Relaxed structures: R-3c InF3(01-12) on Pn-3m Cu2O(111)

2 cells of InF3(01-12) on 2 of Cu2O(111), with [01-1-1] along [10-1]; the film is strained by +4.3% and +2.2% in the plane and −0.1% along its normal. The learned potential PET-MAD placed the film on the substrate, for up to three pairs of terminations. DFT then relaxed up to 6 Å on each side of the interface, with the rest of the substrate held and the rest of the film rigid, and the same atoms of each slab alone.

The interface (72 Cu, 60 F, 20 In and 36 O atoms), relaxed in r2SCAN+rVV10:
188
Lattice="5.996 0 0 0 10.3853 0 0 0 53.76" pbc="T T F"
O 2.999 1.243 6.737
O 0.001 6.436 6.737
Cu 1.519 0.443 7.391
Cu 4.487 0.474 7.407
Cu 2.973 2.923 7.403
Cu 4.517 5.636 7.391
Cu 1.489 5.667 7.407
Cu 5.971 8.116 7.403
Cu 0.066 2.376 7.62
Cu 3.064 7.569 7.62
O 2.997 4.707 7.893
O 5.995 9.9 7.893
O 5.98 3.453 9.182
O 2.982 8.646 9.182
Cu 3.002 4.97 9.732
Cu 0.004 10.162 9.732
Cu 4.5 2.603 9.848
Cu 5.988 5.177 9.76
Cu 1.502 7.796 9.848
Cu 2.99 10.37 9.76
Cu 1.473 2.617 9.854
Cu 4.471 7.809 9.854
O 2.985 1.713 10.368
O 5.983 6.906 10.368
O 0 0 11.566
O 2.998 5.193 11.566
Cu 0 1.731 12.178
Cu 2.998 1.731 12.178
Cu 1.499 4.327 12.178
Cu 4.497 4.327 12.178
Cu 0 6.923 12.178
Cu 2.998 6.923 12.178
Cu 1.499 9.52 12.178
Cu 4.497 9.52 12.178
O 0 3.462 12.79
O 2.998 8.654 12.79
O 2.998 1.731 14.014
O 0 6.923 14.014
Cu 1.499 0.865 14.626
Cu 4.497 0.865 14.626
Cu 0 3.462 14.626
Cu 2.998 3.462 14.626
Cu 1.499 6.058 14.626
Cu 4.497 6.058 14.626
Cu 0 8.654 14.626
Cu 2.998 8.654 14.626
O 0 0 15.238
O 2.998 5.193 15.238
O 0 3.462 16.462
O 2.998 8.654 16.462
Cu 0 0 17.074
Cu 2.998 0 17.074
Cu 1.499 2.596 17.074
Cu 4.497 2.596 17.074
Cu 0 5.193 17.074
Cu 2.998 5.193 17.074
Cu 1.499 7.789 17.074
Cu 4.497 7.789 17.074
O 2.998 1.731 17.686
O 0 6.923 17.686
O 0 0 18.91
O 2.998 5.193 18.91
Cu 0 1.731 19.522
Cu 2.998 1.731 19.522
Cu 1.499 4.327 19.522
Cu 4.497 4.327 19.522
Cu 0 6.923 19.522
Cu 2.998 6.923 19.522
Cu 1.499 9.52 19.522
Cu 4.497 9.52 19.522
O 0 3.462 20.134
O 2.998 8.654 20.134
O 2.998 1.731 21.358
O 0 6.923 21.358
Cu 1.499 0.865 21.97
Cu 4.497 0.865 21.97
Cu 0 3.462 21.97
Cu 2.998 3.462 21.97
Cu 1.499 6.058 21.97
Cu 4.497 6.058 21.97
Cu 0 8.654 21.97
Cu 2.998 8.654 21.97
O 2.998 5.189 22.642
O 0 10.384 22.576
O 0.007 3.338 23.79
O 2.996 8.612 23.792
Cu 4.485 7.717 24.35
Cu 1.518 2.521 24.409
Cu 4.492 2.523 24.41
Cu 0.003 5.034 24.448
Cu 1.509 7.718 24.354
Cu 0.001 10.381 24.408
Cu 3 5.189 24.509
Cu 2.999 10.301 24.48
O 5.995 6.805 24.839
O 3.006 1.655 25.021
O 5.991 0.001 26.236
O 3 5.211 26.369
Cu 5.974 7.24 26.589
Cu 4.4 9.547 26.749
Cu 5.991 1.75 26.81
Cu 2.994 2.087 26.788
Cu 1.4 4.268 26.823
Cu 4.599 4.263 26.823
Cu 1.579 9.543 26.759
Cu 2.997 7.01 26.903
O 0.004 3.327 27.722
O 2.992 8.728 27.686
F 5.958 7.93 28.283
F 2.938 2.766 28.504
F 4.633 0.343 29.218
F 1.593 0.491 29.196
F 4.638 5.439 29.23
F 1.702 5.736 29.227
In 0.052 1.884 29.642
In 3.034 9.409 29.724
In 3.036 4.266 29.94
In 0.038 6.825 30.002
F 4.309 7.9 30.438
F 1.287 3.321 30.511
F 1.441 8.278 30.493
F 4.501 2.929 30.56
F 0.29 1.008 31.591
F 3.276 10.134 31.673
F 3.298 5.115 31.79
F 0.303 5.886 31.782
F 2.377 2.57 33.061
F 2.353 7.744 33.114
F 5.349 8.355 33.069
F 5.375 3.229 33.175
In 0.582 1.577 33.572
In 3.575 4.181 33.632
In 0.579 6.759 33.65
In 3.573 9.374 33.591
F 1.785 5.143 34.145
F 1.785 10.335 34.145
F 4.795 0.601 34.166
F 4.795 5.793 34.166
F 0.941 2.364 35.492
F 3.867 3.389 35.501
F 0.941 7.556 35.492
F 3.867 8.582 35.501
F 3.023 0.615 36.846
F 0.008 5.159 36.82
F 3.023 5.808 36.846
F 0.008 10.352 36.82
In 1.231 1.58 37.386
In 4.228 4.176 37.386
In 1.231 6.773 37.386
In 4.228 9.368 37.386
F 5.436 2.546 37.925
F 2.449 3.197 37.947
F 5.436 7.739 37.925
F 2.449 8.39 37.947
F 1.522 0.793 39.281
F 4.591 4.96 39.273
F 1.522 5.986 39.281
F 4.591 10.153 39.273
F 3.659 2.563 40.6
F 0.677 3.211 40.626
F 3.659 7.755 40.6
F 0.677 8.404 40.626
In 1.883 1.579 41.167
In 4.881 4.177 41.166
In 1.883 6.772 41.167
In 4.881 9.369 41.166
F 0.11 0.58 41.713
F 3.11 5.163 41.699
F 0.11 5.773 41.713
F 3.11 10.356 41.699
F 5.086 3.301 43.016
F 5.086 8.493 43.016
F 2.122 2.274 43.134
F 2.122 7.466 43.134
F 0.933 0.104 44.459
F 4.127 0.607 44.458
F 0.933 5.296 44.459
F 4.127 5.799 44.458
In 5.287 4.165 44.867
In 5.287 9.357 44.867
In 2.32 1.598 45.112
In 2.32 6.79 45.112
F 0.575 2.755 45.596
F 3.619 3.218 45.55
F 0.575 7.948 45.596
F 3.619 8.411 45.55
F 2.479 0.688 46.825
F 2.479 5.88 46.825

The strained slab of R-3c InF3(01-12) alone (60 F and 20 In atoms), relaxed in r2SCAN+rVV10:
80
Lattice="5.996 0 0 0 10.3853 0 0 0 32" pbc="T T F"
F 4.642 2.798 6.857
F 1.647 7.912 6.857
F 4.322 0.144 7.499
F 1.323 0.183 7.496
F 4.956 5.3 7.649
F 1.959 5.414 7.655
In 5.821 1.525 8.116
F 1.543 2.808 8.078
In 3.36 3.947 8.149
In 0.36 6.768 8.147
F 4.538 7.905 8.075
In 2.821 9.188 8.116
F 4.356 2.487 9.282
F 1.345 8.236 9.277
F 0.398 0.803 9.985
F 3.314 4.834 10.029
F 0.306 5.879 10.026
F 3.404 9.9 9.986
F 2.384 2.455 11.389
F 5.384 8.244 11.413
F 2.47 7.553 11.524
F 5.464 3.14 11.553
In 0.618 1.456 11.949
In 3.616 4.059 11.941
In 0.623 6.638 11.942
In 3.612 9.24 11.948
F 4.835 0.476 12.498
F 1.826 5.018 12.477
F 4.835 5.668 12.498
F 1.826 10.21 12.477
F 0.981 2.239 13.824
F 3.908 3.264 13.832
F 0.981 7.431 13.824
F 3.908 8.457 13.832
F 3.063 0.49 15.178
F 0.049 5.034 15.152
F 3.063 5.683 15.178
F 0.049 10.227 15.152
In 1.272 1.456 15.718
In 4.269 4.051 15.718
In 1.272 6.648 15.718
In 4.269 9.243 15.718
F 5.476 2.422 16.257
F 2.49 3.072 16.279
F 5.476 7.614 16.257
F 2.49 8.265 16.279
F 1.562 0.668 17.613
F 4.632 4.835 17.605
F 1.562 5.861 17.613
F 4.632 10.028 17.605
F 3.699 2.438 18.932
F 3.699 7.631 18.932
F 0.718 3.086 18.958
F 0.718 8.279 18.958
In 1.923 1.454 19.499
In 4.922 4.052 19.498
In 1.923 6.647 19.499
In 4.922 9.245 19.498
F 0.151 0.455 20.045
F 3.15 5.039 20.031
F 0.151 5.648 20.045
F 3.15 10.231 20.031
F 5.126 3.176 21.348
F 5.126 8.368 21.348
F 2.162 2.149 21.466
F 2.162 7.342 21.466
F 4.168 0.482 22.79
F 0.974 5.172 22.791
F 4.168 5.675 22.79
F 0.974 10.364 22.791
In 5.328 4.04 23.199
In 5.328 9.232 23.199
In 2.36 1.473 23.444
In 2.36 6.665 23.444
F 0.615 2.631 23.928
F 3.659 3.093 23.882
F 0.615 7.823 23.928
F 3.659 8.286 23.882
F 2.519 0.563 25.157
F 2.519 5.755 25.157
